Relaxed point defects in Ti5N2 (C2/c)

Each is one defect in a periodic cell, named by the atoms that it adds and removes. Nearby atoms may have rearranged, and its site needn't be the most stable one. Unless it was free, the lattice is the bulk crystal's, which may come from another functional.

One N vacancy (N23Ti60), relaxed in r2SCAN:
83
Lattice="5.2289 -7.4802 5.5707 5.2289 7.4802 5.5707 -13.2579 0 -0.0312" pbc="T T T"
Ti -10.754 -0.332 0.736
N -8.892 -1.269 1.079
N -2.255 1.216 1.091
Ti -0.392 0.29 1.353
N -5.086 -1.287 1.669
Ti -3.252 -0.326 2.024
Ti -9.801 2.205 2.053
Ti -5.96 0.302 2.646
Ti 0.705 2.814 2.629
Ti 0.693 -2.158 2.651
Ti -2.071 -2.791 2.892
Ti -8.736 -0.301 2.875
Ti -2.064 2.188 2.894
Ti 1.836 -4.655 3.529
Ti -4.793 -2.169 3.513
Ti -4.788 2.82 3.511
Ti 1.865 0.319 3.572
N -9.583 -3.707 3.855
N -2.955 -1.206 3.864
N -9.557 1.286 3.878
N -2.947 3.771 3.868
Ti -7.676 2.15 4.146
Ti -1.052 -5.347 4.166
Ti -7.678 -2.864 4.157
Ti -1.053 -0.363 4.161
Ti -1.044 4.618 4.158
N -5.779 1.277 4.445
N -5.782 -3.718 4.457
N 0.851 -1.215 4.465
N 0.859 3.757 4.45
Ti -3.949 -4.66 4.805
Ti 2.693 -2.16 4.826
Ti -3.938 0.332 4.803
Ti 2.691 2.825 4.81
Ti -3.945 5.308 4.808
Ti -6.686 -5.302 5.412
Ti -0.025 -2.792 5.438
Ti -6.646 -0.312 5.425
Ti -0.03 2.194 5.444
Ti -6.656 4.678 5.422
Ti -0.029 7.176 5.439
Ti -2.781 -7.179 5.673
Ti 3.864 -4.687 5.688
Ti -2.775 -2.189 5.662
Ti 3.854 0.295 5.688
Ti -2.776 2.796 5.67
Ti 3.846 5.288 5.675
Ti 1.141 -5.315 6.308
Ti -5.496 -2.84 6.298
Ti 1.146 -0.327 6.304
Ti -5.49 2.161 6.288
Ti 1.136 4.656 6.298
N -3.643 -3.759 6.635
N 2.981 -1.285 6.671
N -3.65 1.211 6.651
N 2.978 3.707 6.665
Ti -1.75 -4.623 6.95
Ti -1.746 0.356 6.941
Ti -1.755 5.341 6.944
Ti 4.884 -2.137 6.968
Ti 4.881 2.857 6.965
N 0.15 -3.772 7.239
N 0.153 1.212 7.241
N 6.783 -1.28 7.253
N 6.778 3.711 7.256
Ti 1.986 -2.822 7.597
Ti -4.645 -0.329 7.58
Ti 1.989 2.168 7.602
Ti -4.639 4.648 7.575
Ti -0.722 -2.191 8.224
Ti 5.904 0.311 8.228
Ti -0.726 2.791 8.225
Ti -3.472 -2.786 8.447
Ti -3.476 2.194 8.446
Ti 3.155 -0.304 8.469
Ti 7.058 -2.159 9.095
Ti 0.446 0.326 9.083
N -4.357 -1.21 9.421
N 2.278 1.282 9.444
Ti -2.445 -0.347 9.754
N -0.55 -1.206 10.027
N 6.076 1.281 10.034
Ti 7.916 0.322 10.393

One interstitial H atom (HN12Ti30), relaxed in r2SCAN with the lattice free:
43
Lattice="-1.3995 4.9858 5.56 6.6319 -7.4788 0.0173 6.6335 7.4803 0.0162" pbc="T T T"
Ti 5.248 -4.691 0.114
Ti 5.25 0.277 0.092
Ti 5.256 5.274 0.111
Ti 2.542 -0.321 0.742
Ti 9.17 -2.818 0.762
Ti 9.178 2.166 0.763
N 4.378 -1.287 1.099
N 11.011 1.208 1.117
N 4.373 3.701 1.096
Ti 6.278 -2.145 1.404
Ti 6.288 2.868 1.396
Ti 6.278 7.831 1.399
N 8.178 -1.287 1.701
N 1.541 1.207 1.686
N 8.186 3.707 1.699
Ti 3.361 2.177 2.036
Ti 10.015 -0.327 2.053
Ti 10.016 4.664 2.055
H 5.638 1.271 2.354
Ti 7.31 0.277 2.696
Ti 0.665 2.783 2.677
Ti 7.299 5.28 2.688
Ti 4.555 -0.295 2.899
Ti 11.187 2.203 2.907
Ti 4.55 4.693 2.89
Ti 1.84 0.324 3.527
Ti 8.48 2.823 3.539
Ti 1.845 5.307 3.526
N 3.666 1.281 3.888
N 10.312 3.778 3.899
N 3.681 6.272 3.876
Ti 5.577 -2.837 4.181
Ti 5.585 2.143 4.172
Ti 5.577 7.131 4.183
N 7.48 1.286 4.483
N 0.842 3.78 4.464
N 7.476 6.272 4.48
Ti 2.68 2.822 4.814
Ti 9.313 5.313 4.833
Ti 2.679 7.8 4.815
Ti 6.599 -0.289 5.475
Ti 6.603 4.693 5.466
Ti 6.608 9.684 5.47
